Relaxed crystal structures

NaCuS (P4/nmm), relaxed in r2SCAN:
{"group": "P4/nmm", "origin": 2, "cell": {"a": 3.88, "c": 6.601}, "sites": [["Cu", "2a", 0.75, 0.25, 0], ["S", "2c", 0.25, 0.25, 0.22], ["Na", "2c", 0.25, 0.25, 0.6549]]}

BaCuS2 (Cmce), relaxed in r2SCAN:
{"group": "Cmce", "cell": {"a": 20.247, "b": 5.867, "c": 5.869}, "sites": [["Ba", "8d", 0.108, 0, 0], ["Cu", "8e", 0.25, 0.2511, 0.25], ["S", "8d", 0.3127, 0, 0], ["S", "8f", 0, 0.3738, 0.1262]]}

RaCu2S2 (I4/mmm), relaxed in r2SCAN:
{"group": "I4/mmm", "cell": {"a": 3.95, "c": 12.789}, "sites": [["Ra", "2a", 0, 0, 0], ["Cu", "4d", 0, 0.5, 0.25], ["S", "4e", 0, 0, 0.3561]]}

LiTlCu2S2 (P4/nmm), relaxed in r2SCAN:
{"group": "P4/nmm", "origin": 2, "cell": {"a": 3.936, "c": 13.922}, "sites": [["Li", "2a", 0.75, 0.25, 0], ["Cu", "4f", 0.75, 0.25, 0.2066], ["S", "2c", 0.25, 0.25, 0.101], ["S", "2c", 0.25, 0.25, 0.7014], ["Tl", "2c", 0.25, 0.25, 0.3985]]}

KTlCu2S2 (P4/nmm), relaxed in r2SCAN:
{"group": "P4/nmm", "origin": 2, "cell": {"a": 4.008, "c": 15.752}, "sites": [["Cu", "2a", 0.75, 0.25, 0], ["Cu", "2b", 0.75, 0.25, 0.5], ["S", "2c", 0.25, 0.25, 0.0844], ["S", "2c", 0.25, 0.25, 0.5852], ["K", "2c", 0.25, 0.25, 0.8319], ["Tl", "2c", 0.25, 0.25, 0.3348]]}
